Relaxed structures from a DFT study of an N vacancy near the interface of Al2O3 on GaN(0001)

They can include metastable forms and reference structures, such as a clean host or a free molecule. Learned potentials proposed many of the starting structures, and made any amorphous part.

A periodic cell (Al52Ga75H4N74O79, charge -2, net moment 1 μB), relaxed in r2SCAN:
284
Lattice="11.4785 0 0 -0.4415 11.47 0 -0.3313 -0.3754 23.6772" pbc="T T T"
N 0.788 10.097 0.04
N 8.725 2.532 0.123
N 2.565 3.994 0.065
N 11.078 4.745 0.117
N 6.549 0.161 0.23
N 0.335 1.681 0.203
N 4.594 6.305 0.158
N 6.941 8.453 0.195
N 3.901 9.391 0.196
N 1.639 7.091 0.27
N 10.023 7.8 0.332
N 9.132 10.883 0.311
Ga 5.201 1.528 0.641
Ga 2.16 2.204 0.698
Ga 7.405 4.197 0.738
Ga 4.351 4.482 0.74
Ga 2.544 10.659 0.743
Ga 8.294 0.796 0.847
Ga 10.47 3.033 0.775
Ga 1.282 5.247 0.81
Ga 9.53 5.857 0.805
Ga 3.422 7.616 0.836
Ga 5.682 9.803 0.84
Ga 10.952 11.34 0.807
Ga 6.459 6.561 0.863
Ga 0.301 8.365 0.857
Ga 8.658 9.042 0.916
N 5.202 1.487 2.642
N 2.122 2.224 2.669
N 10.519 2.999 2.731
N 7.424 3.794 2.727
N 4.319 4.517 2.712
N 2.548 10.656 2.707
N 10.957 11.396 2.747
N 8.295 0.732 2.778
N 1.252 5.285 2.754
N 9.646 6.052 2.815
N 6.513 6.843 2.835
N 3.429 7.597 2.774
N 0.358 8.364 2.788
N 8.72 9.115 2.835
N 5.651 9.89 2.772
Ga 3.453 0.97 3.331
Ga 5.668 3.26 3.323
Ga 6.514 0.225 3.358
Ga 0.361 1.722 3.357
Ga 8.738 2.53 3.366
Ga 2.567 3.996 3.362
Ga 10.959 4.777 3.399
Ga 7.86 5.559 3.409
Ga 4.752 6.301 3.388
Ga 1.671 7.069 3.407
Ga 10.066 7.828 3.411
Ga 6.952 8.608 3.44
Ga 3.873 9.387 3.379
Ga 0.804 10.142 3.407
Ga 9.178 10.913 3.395
N 6.524 0.208 5.316
N 3.437 0.958 5.298
N 0.358 1.711 5.32
N 8.75 2.494 5.334
N 5.653 3.248 5.297
N 2.551 4 5.325
N 4.753 6.309 5.343
N 3.873 9.379 5.334
N 9.19 10.906 5.35
N 10.958 4.766 5.361
N 7.858 5.549 5.362
N 1.667 7.064 5.358
N 10.069 7.84 5.369
N 6.971 8.623 5.385
N 0.794 10.13 5.353
Ga 5.196 1.474 5.946
Ga 4.322 4.515 5.936
Ga -0.083 -0.063 5.992
Ga 8.296 0.707 5.959
Ga 2.113 2.218 5.97
Ga 10.518 2.981 5.981
Ga 7.416 3.761 5.956
Ga 1.236 5.277 5.995
Ga 9.627 6.048 5.977
Ga 6.53 6.824 5.964
Ga 3.433 7.591 5.966
Ga 0.351 8.345 5.997
Ga 8.753 9.121 5.99
Ga 5.637 9.901 5.97
Ga 2.553 10.654 5.975
N 8.297 0.684 7.918
N 5.18 1.467 7.9
N 2.103 2.212 7.936
N 10.523 2.964 7.948
N 7.417 3.754 7.914
N 4.318 4.524 7.884
N 9.617 6.037 7.933
N 6.541 6.832 7.915
N 3.43 7.592 7.919
N 8.769 9.109 7.943
N 5.633 9.902 7.92
N 2.538 10.645 7.928
N -0.071 -0.081 7.953
N 1.226 5.274 7.97
N 0.354 8.33 7.955
Ga 8.741 2.467 8.539
Ga 5.639 3.248 8.51
Ga 2.576 3.988 8.545
Ga 4.77 6.313 8.496
Ga 6.981 8.634 8.52
Ga 3.867 9.381 8.547
Ga 6.518 0.22 8.555
Ga 3.428 0.945 8.582
Ga 0.355 1.683 8.627
Ga 10.913 4.76 8.58
Ga 7.848 5.544 8.557
Ga 1.681 7.07 8.582
Ga 10.072 7.804 8.591
Ga 0.796 10.101 8.615
Ga 9.199 10.898 8.581
N 5.631 3.261 10.443
N 4.782 6.326 10.427
N 6.495 0.258 10.506
N 3.404 0.931 10.542
N 8.741 2.462 10.481
N 2.606 3.977 10.511
N 7.817 5.542 10.527
N 6.991 8.676 10.458
N 3.859 9.387 10.494
N 9.221 10.897 10.533
N 0.349 1.639 10.63
N 10.879 4.749 10.561
N 1.701 7.036 10.572
N 10.074 7.763 10.55
N 0.808 10.029 10.585
Ga 7.394 3.729 11.047
Ga 1.228 5.219 10.994
Ga 10.478 2.933 11.132
Ga 4.375 4.562 11.076
Ga 6.515 6.879 11.063
Ga 3.49 7.597 11.086
Ga 8.778 9.119 11.088
Ga 5.638 9.935 11.061
Ga 8.286 0.681 11.172
Ga 5.152 1.521 11.162
Ga 2.124 2.216 11.197
Ga 2.54 10.623 11.212
Ga 9.541 6.026 11.27
Ga 0.345 8.247 11.255
Ga -0.506 11.278 11.298
H 8.315 0.639 12.706
O 1.116 5.016 12.829
O 6.575 7.384 12.838
O 7.301 3.363 12.872
O 4.755 4.759 12.942
O 3.885 7.523 12.894
O 9.067 8.967 12.925
O 5.351 10.011 12.886
O 4.809 1.886 12.952
O 1.83 2.44 13.045
O 10.389 2.986 13.079
O 9.023 6.136 13.138
O -0.25 10.687 13.095
O 2.558 10.849 13.11
O 0.227 7.852 13.176
Al 5.591 3.276 13.741
Al 8.136 7.673 13.651
Al 0.502 3.581 13.773
Al 5.299 8.393 13.803
Al 8.716 2.879 13.861
Al 4.033 6.08 13.908
Al 0.845 6.369 13.92
Al 4.176 10.907 13.934
Al 10.567 9.189 14.065
Al 1.123 11.137 14.302
Al 2.808 2.38 14.534
O 8.625 1.314 14.745
O -0.288 5.222 14.8
O 2.432 6.192 14.752
Al 9.346 5.729 14.9
O 6.966 8.617 14.854
O 5.501 0.469 15.05
O 4.103 3.526 15.008
O 4.254 9.423 14.97
O 0.39 0.796 15.127
O 8.962 4.01 15.147
O 5.079 6.86 15.068
O 9.66 7.627 15.095
O 6.641 2.949 15.218
O 0.712 9.638 15.244
O 9.437 10.237 15.218
Al 10.126 0.495 15.336
O 3.006 0.752 15.265
O 1.336 3.153 15.358
Al 7.003 1.159 15.607
O 7.527 5.933 15.66
Al 7.959 9.631 15.945
Al 6.503 7.314 16.123
Al 7.456 4.2 16.246
Al 4.467 0.843 16.541
Al 2.425 6.495 16.496
Al 0.6 1.94 16.614
Al -0.126 5.025 16.594
O 7.232 11.073 16.561
Al 4.292 3.925 16.719
Al 4.074 9.154 16.658
O 10.295 1.417 16.814
O 2.583 8.218 16.836
O 9.755 5.812 16.895
O 0.754 6.465 16.894
Al 0.983 9.123 16.897
Al 9.64 7.609 16.998
O 7.981 8.256 17.072
O 6.143 1.427 17.235
O 5.893 4.495 17.293
O 3.809 2.359 17.379
O 3.224 5.211 17.396
O 5.337 8.059 17.351
O 10.773 8.904 17.436
O -0.031 3.52 17.488
O 3.976 10.737 17.468
O 8.512 3.793 17.725
Al 9.561 2.429 18.017
Al 7.141 0.337 18.093
O 1.419 1.311 18.061
O 1.551 9.845 18.486
Al 9.115 5.349 18.578
O 8.494 1.163 18.755
O 9.696 7.194 18.953
Al 3.419 2.353 19.128
Al 5.875 4.656 19.072
Al 5.077 7.68 19.07
Al 10.257 9.294 19.123
Al 1.513 -0.025 19.198
O 2.154 3.665 19.308
O 5.903 10.758 19.268
O -0.652 11 19.346
Al 0.321 3.454 19.366
O 10.722 4.957 19.379
Al 2.926 5.319 19.365
O 4.661 6.003 19.367
O 3.738 8.795 19.414
O 8.658 10.092 19.354
Al 4.079 10.633 19.366
O 10.553 2.192 19.505
O 7.527 5.249 19.519
O 1.675 6.634 19.46
O 3.39 0.587 19.572
Al 9.847 0.494 19.708
O 4.891 3.317 19.708
Al 1.931 8.438 19.662
Al -0.205 6.652 19.804
O 6.515 8.045 19.949
Al 7.106 9.649 19.902
O 0.098 8.48 20.071
O 1.577 -0.29 21.129
O 6.772 2.114 21.272
O 0.551 3.651 21.267
O 3.102 5.106 21.262
Al 7.658 5.148 21.296
O 3.965 10.611 21.312
O 9.295 0.608 21.43
O 3.381 2.284 21.428
O 8.953 3.906 21.544
O 10.763 6.3 21.532
O 2.028 8.647 21.473
Al 5.314 2.979 21.612
O 5.913 4.848 21.591
Al 3.156 0.454 21.679
O 4.816 7.646 21.727
O 10.005 9.223 21.75
O 7.24 9.698 21.668
O 8.008 6.833 21.766
Al 0.461 9.589 21.784
Al 8.339 2.149 21.947
Al 2.244 3.647 21.869
Al 10.631 4.517 21.962
Al 4.483 5.905 22.023
Al 6.616 8.013 21.956
Al 3.653 9.003 22.03
Al 9.624 7.48 22.202
Al 8.753 10.453 22.179
H 6.258 -0.252 22.887
H -0.025 1.29 22.859
H 1.323 6.743 22.928
N 3.106 0.535 23.63
N 5.287 2.897 23.586

A periodic cell (Al52Ga75H4N74O79, charge +3), relaxed in r2SCAN:
284
Lattice="11.4785 0 0 -0.4415 11.47 0 -0.3313 -0.3754 23.6772" pbc="T T T"
N 2.546 4.018 0.045
N 0.812 10.114 0.045
N 8.724 2.455 0.125
N 10.953 4.777 0.13
N 4.768 6.275 0.097
N 6.531 0.21 0.246
N 0.32 1.709 0.181
N 1.669 7.068 0.238
N 3.925 9.379 0.172
N 10.047 7.862 0.331
N 6.975 8.59 0.335
N 9.153 10.88 0.293
Ga 5.11 1.487 0.679
Ga 2.147 2.212 0.687
Ga 2.554 10.654 0.746
Ga 10.461 3.003 0.787
Ga 7.254 3.4 0.804
Ga 4.305 4.484 0.751
Ga 1.278 5.228 0.792
Ga 3.438 7.604 0.791
Ga 10.973 11.362 0.801
Ga 8.309 0.699 0.877
Ga 0.398 8.42 0.86
Ga 5.614 9.931 0.901
Ga 9.996 6.117 0.987
Ga 6.23 7.01 0.996
Ga 8.729 9.125 0.993
N 5.181 1.463 2.666
N 2.11 2.215 2.659
N 10.498 2.98 2.73
N 7.396 3.746 2.681
N 4.298 4.514 2.708
N 1.221 5.273 2.732
N 3.442 7.572 2.731
N 2.546 10.632 2.704
N 10.953 11.385 2.739
N 8.284 0.702 2.794
N 9.623 6.034 2.805
N 6.513 6.803 2.812
N 0.355 8.342 2.777
N 5.641 9.879 2.805
N 8.734 9.11 2.878
Ga 6.501 0.217 3.412
Ga 3.424 0.949 3.356
Ga 0.362 1.702 3.373
Ga 8.748 2.479 3.415
Ga 5.602 3.23 3.369
Ga 2.54 3.977 3.373
Ga 10.969 4.721 3.445
Ga 7.842 5.504 3.395
Ga 4.707 6.267 3.431
Ga 1.674 7.05 3.409
Ga 3.854 9.368 3.405
Ga 0.801 10.135 3.421
Ga 10.077 7.849 3.476
Ga 6.963 8.626 3.484
Ga 9.192 10.918 3.45
N 6.513 0.192 5.339
N 3.419 0.942 5.303
N 0.344 1.697 5.319
N 8.734 2.477 5.342
N 5.638 3.233 5.3
N 2.536 3.987 5.318
N 7.846 5.521 5.315
N 4.748 6.294 5.343
N 1.662 7.045 5.34
N 3.86 9.358 5.335
N 0.78 10.11 5.35
N 10.942 4.75 5.362
N 10.062 7.813 5.383
N 6.962 8.599 5.388
N 9.181 10.894 5.374
Ga 11.392 -0.078 6.018
Ga 8.28 0.687 6.001
Ga 5.176 1.452 5.973
Ga 2.099 2.203 5.99
Ga 10.508 2.958 6.007
Ga 7.399 3.74 5.979
Ga 4.304 4.497 5.958
Ga 1.229 5.265 6.011
Ga 9.609 6.023 5.999
Ga 6.525 6.8 5.981
Ga 3.419 7.577 5.985
Ga 0.355 8.328 6.018
Ga 8.745 9.107 6.021
Ga 5.62 9.883 5.997
Ga 2.538 10.636 5.993
N 8.283 0.67 7.936
N 5.168 1.449 7.903
N 2.09 2.196 7.938
N 10.511 2.947 7.947
N 7.404 3.736 7.91
N 4.309 4.506 7.883
N 9.598 6.016 7.929
N 6.534 6.814 7.904
N 3.417 7.572 7.912
N 8.758 9.094 7.947
N 5.623 9.886 7.926
N 2.525 10.626 7.928
N -0.081 -0.1 7.956
N 1.212 5.259 7.962
N 0.346 8.309 7.952
Ga 5.627 3.225 8.525
Ga 2.564 3.975 8.549
Ga 4.76 6.299 8.499
Ga 6.969 8.618 8.535
Ga 6.501 0.208 8.584
Ga 3.417 0.925 8.589
Ga 0.341 1.663 8.637
Ga 8.731 2.451 8.561
Ga 10.901 4.742 8.586
Ga 7.83 5.524 8.568
Ga 1.671 7.051 8.595
Ga 10.061 7.788 8.594
Ga 3.854 9.362 8.556
Ga 0.783 10.082 8.627
Ga 9.189 10.885 8.602
N 5.622 3.237 10.447
N 4.77 6.316 10.41
N 6.474 0.256 10.528
N 3.393 0.908 10.536
N 8.735 2.45 10.488
N 2.594 3.969 10.497
N 10.871 4.734 10.55
N 7.796 5.525 10.515
N 10.061 7.752 10.535
N 6.979 8.663 10.459
N 3.847 9.367 10.483
N 9.208 10.889 10.54
N 0.332 1.624 10.619
N 1.691 7.017 10.567
N 0.788 10.011 10.58
Ga 1.218 5.204 11.007
Ga 10.47 2.92 11.144
Ga 7.386 3.712 11.055
Ga 4.37 4.551 11.055
Ga 6.496 6.862 11.068
Ga 3.481 7.582 11.089
Ga 8.765 9.11 11.087
Ga 5.623 9.923 11.068
Ga 8.271 0.67 11.194
Ga 5.118 1.515 11.191
Ga 2.113 2.197 11.162
Ga 9.528 6.013 11.228
Ga 0.332 8.226 11.246
Ga 2.526 10.594 11.202
Ga -0.517 11.263 11.307
H 8.316 0.626 12.728
O 1.086 4.994 12.835
O 6.556 7.383 12.835
O 7.322 3.332 12.873
O 4.815 4.777 12.881
O 3.883 7.5 12.886
O 9.066 8.966 12.918
O 5.323 10.014 12.877
O 4.697 1.961 12.985
O 1.852 2.41 12.99
O 10.413 2.976 13.087
O 8.994 6.123 13.07
O 0.215 7.828 13.144
O -0.258 10.683 13.108
O 2.538 10.785 13.075
Al 8.118 7.677 13.624
Al 5.62 3.317 13.733
Al 0.566 3.515 13.752
Al 5.271 8.4 13.784
Al 8.744 2.861 13.882
Al 4.057 6.039 13.884
Al 0.854 6.363 13.919
Al 4.138 10.923 13.94
Al 10.58 9.178 14.038
Al 1.152 11.058 14.314
Al 2.965 2.35 14.392
O 2.455 6.163 14.711
O 8.694 1.3 14.769
O -0.301 5.27 14.841
Al 9.345 5.682 14.77
O 6.964 8.604 14.854
O 4.236 9.427 14.946
O 5.586 0.454 14.992
O 4.153 3.622 14.967
O 9.634 7.569 15.028
O 3.131 0.689 15.147
O 5.071 6.822 15.074
O 0.493 0.737 15.171
O 6.668 2.96 15.204
O 8.975 4.012 15.168
Al 10.217 0.466 15.332
O 1.438 3.11 15.295
O 0.688 9.53 15.25
O 9.453 10.203 15.253
Al 7.053 1.167 15.576
O 7.583 5.939 15.682
Al 7.928 9.653 15.935
Al 6.491 7.291 16.093
Al 7.432 4.205 16.26
Al 2.523 6.52 16.429
Al 4.527 0.851 16.458
Al 0.701 2.01 16.581
Al -0.078 5.185 16.62
Al 4.091 9.214 16.629
O 7.232 11.082 16.579
Al 4.342 3.957 16.704
O 0.796 6.703 16.732
O 10.412 1.469 16.77
Al 9.585 7.631 16.812
O 2.689 8.206 16.876
Al 0.954 8.849 16.872
O 9.818 5.902 17.135
O 7.986 8.274 17.095
O 6.162 1.474 17.189
O 3.792 2.353 17.207
O 5.356 8.109 17.299
O 5.912 4.513 17.369
O 3.201 5.214 17.401
O 0.112 3.666 17.483
O 10.732 8.75 17.52
O 3.99 10.784 17.462
O 8.512 3.655 17.709
Al 9.555 2.299 17.985
Al 7.11 0.38 18.068
O 1.535 1.411 18.105
O 1.531 9.79 18.449
Al 9.152 5.048 18.558
O 8.524 1.077 18.761
Al 3.243 2.296 18.878
Al 5.028 7.72 18.966
Al 1.52 -0.055 19.145
Al 5.849 4.653 19.25
Al 10.252 9.284 19.165
Al 2.899 5.34 19.338
O 7.557 5.504 19.259
Al 4.057 10.69 19.347
O 5.861 10.851 19.274
O -0.648 11.002 19.26
O 10.596 2.181 19.429
Al 0.327 3.478 19.36
O 2.149 3.681 19.365
O 4.623 6.078 19.395
O 1.623 6.652 19.428
O 9.562 7.392 19.434
O 10.704 5 19.471
O 3.767 8.841 19.469
O 3.359 0.606 19.595
O 4.788 3.213 19.557
O 8.674 10.085 19.571
Al 9.895 0.502 19.747
O 6.589 8.14 19.721
Al 1.938 8.453 19.654
Al -0.197 6.679 19.937
Al 7.936 7.037 19.935
Al 7.04 9.827 19.971
O 0.127 8.517 20.143
O 1.572 -0.282 21.12
O 0.554 3.642 21.294
O 5.77 4.714 21.296
O 3.03 5.209 21.277
O 3.979 10.654 21.327
O 6.672 1.925 21.372
Al 5.268 2.94 21.403
O 9.324 0.622 21.452
O 9.103 3.64 21.491
O 2.066 8.635 21.486
Al 3.159 0.491 21.635
O 3.441 2.312 21.558
O 10.792 6.293 21.647
O 8.012 7.182 21.698
O 4.943 7.689 21.735
O 7.13 9.798 21.729
Al 2.26 3.674 21.8
Al 4.567 5.874 21.849
O 10.055 9.282 21.822
Al 0.501 9.606 21.767
Al 8.306 2.154 21.863
Al 10.557 4.452 21.879
Al 3.69 9.029 21.976
Al 8.758 10.473 22.139
Al 9.69 7.556 22.184
Al 6.608 8.164 22.191
H -0.049 1.321 22.836
H 6.228 -0.184 22.901
H 1.329 6.715 22.895
N 3.078 0.53 23.637
N 5.255 2.897 23.667

A periodic cell (Al52Ga75H4N74O79, charge +2, net moment 1 μB), relaxed in r2SCAN:
284
Lattice="11.4785 0 0 -0.4415 11.47 0 -0.3313 -0.3754 23.6772" pbc="T T T"
N 0.785 10.094 0.041
N 8.732 2.464 0.139
N 2.518 4.013 0.07
N 10.936 4.8 0.138
N 6.977 8.518 0.135
N 6.535 0.169 0.23
N 0.323 1.696 0.19
N 4.743 6.272 0.195
N 1.671 7.065 0.245
N 3.894 9.37 0.186
O 7.856 5.499 0.257
N 10.002 7.826 0.268
N 9.14 10.895 0.281
Ga 5.136 1.471 0.689
Ga 2.149 2.201 0.712
Ga 10.488 3.015 0.81
Ga 7.324 3.68 0.751
Ga 4.295 4.465 0.764
Ga 1.229 5.247 0.82
Ga 6.497 6.78 0.84
Ga 3.457 7.586 0.841
Ga 0.335 8.365 0.832
Ga 5.646 9.829 0.84
Ga 2.533 10.635 0.761
Ga 10.959 11.343 0.809
Ga 8.291 0.716 0.884
Ga 9.631 6.025 0.866
Ga 8.68 9.096 0.904
N 5.177 1.442 2.662
N 2.103 2.205 2.673
N 10.493 2.976 2.737
N 7.385 3.727 2.695
N 4.301 4.487 2.712
N 1.219 5.265 2.748
N 2.532 10.623 2.712
N 10.941 11.377 2.741
N 8.277 0.693 2.79
N 9.605 6.02 2.777
N 6.52 6.79 2.757
N 3.424 7.565 2.764
N 0.335 8.33 2.758
N 8.711 9.093 2.811
N 5.644 9.85 2.76
Ga 6.496 0.184 3.387
Ga 3.42 0.937 3.357
Ga 0.349 1.695 3.378
Ga 8.723 2.479 3.405
Ga 5.621 3.21 3.363
Ga 2.539 3.975 3.377
Ga 10.941 4.749 3.419
Ga 7.831 5.5 3.392
Ga 4.741 6.271 3.385
Ga 1.658 7.048 3.409
Ga 10.05 7.814 3.423
Ga 6.949 8.576 3.439
Ga 3.858 9.358 3.391
Ga 0.785 10.113 3.411
Ga 9.173 10.886 3.422
N 6.507 0.178 5.323
N 3.415 0.933 5.305
N 0.337 1.689 5.323
N 8.728 2.467 5.342
N 5.633 3.22 5.304
N 2.531 3.981 5.324
N 7.837 5.512 5.325
N 4.748 6.286 5.321
N 1.651 7.042 5.345
N 3.859 9.355 5.329
N 0.772 10.101 5.344
N 10.933 4.747 5.354
N 10.05 7.807 5.354
N 6.956 8.587 5.363
N 9.172 10.878 5.355
Ga 4.305 4.495 5.945
Ga 11.381 -0.09 6.004
Ga 8.276 0.676 5.985
Ga 5.175 1.442 5.966
Ga 2.095 2.197 5.985
Ga 10.5 2.959 5.997
Ga 7.395 3.733 5.978
Ga 1.217 5.26 6.003
Ga 9.601 6.021 5.988
Ga 6.519 6.793 5.972
Ga 3.42 7.566 5.965
Ga 0.335 8.319 6.005
Ga 8.735 9.091 6
Ga 5.623 9.869 5.983
Ga 2.533 10.625 5.984
N -0.088 -0.105 7.949
N 8.279 0.664 7.929
N 5.165 1.445 7.903
N 2.086 2.193 7.937
N 10.506 2.948 7.945
N 7.401 3.734 7.918
N 4.308 4.507 7.879
N 9.595 6.016 7.927
N 6.531 6.812 7.906
N 3.416 7.57 7.904
N 0.336 8.307 7.948
N 8.752 9.088 7.939
N 5.622 9.882 7.921
N 2.52 10.621 7.924
N 1.207 5.257 7.962
Ga 5.622 3.225 8.522
Ga 2.563 3.974 8.54
Ga 4.758 6.299 8.498
Ga 6.966 8.614 8.535
Ga 3.852 9.359 8.549
Ga 6.498 0.203 8.58
Ga 3.414 0.92 8.583
Ga 0.333 1.66 8.624
Ga 8.728 2.446 8.555
Ga 10.895 4.744 8.587
Ga 7.831 5.525 8.572
Ga 1.669 7.052 8.584
Ga 10.054 7.785 8.596
Ga 0.777 10.079 8.621
Ga 9.183 10.877 8.595
N 4.771 6.321 10.415
N 6.468 0.259 10.53
N 3.388 0.91 10.534
N 8.734 2.448 10.488
N 5.616 3.241 10.451
N 2.596 3.97 10.493
N 7.802 5.529 10.531
N 10.057 7.75 10.543
N 6.975 8.665 10.464
N 3.845 9.372 10.483
N 9.204 10.886 10.538
N 0.325 1.623 10.607
N 10.87 4.74 10.557
N 1.693 7.024 10.564
N 0.787 10.014 10.58
Ga 7.385 3.713 11.047
Ga 1.221 5.209 10.996
Ga 2.102 2.2 11.148
Ga 10.473 2.923 11.139
Ga 4.367 4.559 11.063
Ga 6.498 6.866 11.082
Ga 3.483 7.588 11.093
Ga 8.763 9.109 11.099
Ga 5.619 9.926 11.074
Ga 8.27 0.669 11.195
Ga 5.109 1.52 11.189
Ga 0.329 8.23 11.247
Ga 2.525 10.597 11.207
Ga 9.529 6.017 11.27
Ga -0.52 11.265 11.307
H 8.31 0.617 12.729
O 1.132 5.004 12.829
O 7.316 3.332 12.867
O 4.822 4.806 12.895
O 6.572 7.381 12.851
O 3.893 7.525 12.895
O 9.069 8.967 12.93
O 5.32 10.017 12.887
O 4.667 1.992 12.984
O 1.829 2.397 12.979
O 10.425 2.993 13.082
O 9.036 6.135 13.131
O 0.22 7.836 13.147
O -0.252 10.703 13.109
O 2.548 10.803 13.086
Al 5.621 3.333 13.73
Al 8.137 7.671 13.658
Al 0.574 3.542 13.759
Al 5.296 8.411 13.804
Al 8.757 2.897 13.866
Al 4.064 6.075 13.901
Al 0.87 6.371 13.906
Al 4.142 10.909 13.965
Al 10.573 9.189 14.065
Al 2.981 2.329 14.341
Al 1.142 11.082 14.313
O 2.458 6.191 14.734
O 8.696 1.343 14.768
O -0.251 5.263 14.835
O 4.13 3.614 14.939
Al 9.384 5.744 14.887
O 6.964 8.629 14.855
O 5.585 0.478 14.99
O 4.27 9.436 14.993
O 8.972 4.043 15.147
O 5.068 6.862 15.104
O 9.634 7.635 15.099
O 0.483 0.74 15.225
O 3.133 0.7 15.167
O 6.66 2.976 15.209
O 0.719 9.55 15.226
O 9.465 10.259 15.228
O 1.457 3.102 15.287
Al 10.2 0.515 15.371
Al 7.06 1.188 15.575
O 7.555 5.974 15.692
Al 7.97 9.658 15.914
Al 6.502 7.341 16.129
Al 7.463 4.237 16.226
Al 4.54 0.854 16.473
Al 2.5 6.537 16.457
Al 0.701 2.033 16.592
Al 4.273 3.968 16.644
Al -0.067 5.175 16.62
O 7.268 11.099 16.553
Al 4.12 9.194 16.68
O 10.38 1.54 16.808
O 0.786 6.695 16.807
O 2.681 8.224 16.88
Al 0.971 8.914 16.855
O 9.793 5.852 16.957
Al 9.584 7.631 16.989
O 7.962 8.319 17.097
O 6.172 1.457 17.205
O 3.829 2.375 17.253
O 5.867 4.536 17.257
O 3.179 5.207 17.403
O 5.374 8.092 17.398
O 10.747 8.884 17.438
O 0.156 3.664 17.482
O 4.013 10.785 17.482
O 8.504 3.841 17.734
Al 9.514 2.452 17.995
Al 7.141 0.346 18.056
O 1.557 1.439 18.132
O 1.54 9.817 18.457
Al 9.091 5.375 18.628
O 8.484 1.179 18.751
Al 3.217 2.296 18.895
Al 5.786 4.649 19.012
O 9.623 7.187 19.03
Al 5.087 7.694 19.096
Al 10.304 9.365 19.08
Al 1.557 -0.033 19.165
O 5.933 10.77 19.264
O -0.615 11.072 19.258
Al 0.311 3.502 19.35
O 2.146 3.686 19.397
Al 2.897 5.341 19.366
O 4.631 6.023 19.386
O 8.714 10.136 19.398
Al 4.103 10.666 19.363
O 10.547 2.238 19.458
O 10.694 4.971 19.451
O 1.633 6.649 19.453
O 3.762 8.828 19.471
O 3.399 0.61 19.607
O 7.464 5.142 19.612
Al 1.929 8.454 19.644
Al 9.876 0.528 19.658
O 4.815 3.29 19.676
Al -0.245 6.69 19.815
Al 7.147 9.651 19.846
O 6.559 8.028 20.008
O 0.075 8.513 20.079
O 1.571 -0.265 21.125
Al 7.435 4.382 21.2
O 6.912 2.607 21.305
O 0.528 3.656 21.313
O 3.048 5.167 21.311
O 3.988 10.658 21.344
O 9.321 0.639 21.405
O 2.017 8.667 21.465
O 3.408 2.305 21.575
Al 5.144 3.021 21.559
O 9.065 3.814 21.584
O 5.776 4.828 21.63
O 10.726 6.355 21.56
O 7.204 9.807 21.63
Al 3.147 0.473 21.675
O 4.803 7.679 21.747
Al 2.222 3.668 21.85
O 10.045 9.324 21.764
Al 0.474 9.622 21.773
Al 10.638 4.572 21.937
Al 6.573 8.138 21.91
Al 8.477 2.114 21.969
Al 4.457 5.943 22.019
Al 3.633 9.038 22.008
Al 9.619 7.605 22.125
Al 8.75 10.486 22.143
H -0.015 1.306 22.846
H 6.229 -0.273 22.888
H 1.352 6.719 22.902
N 3.077 0.517 23.65
N 5.269 2.861 23.632
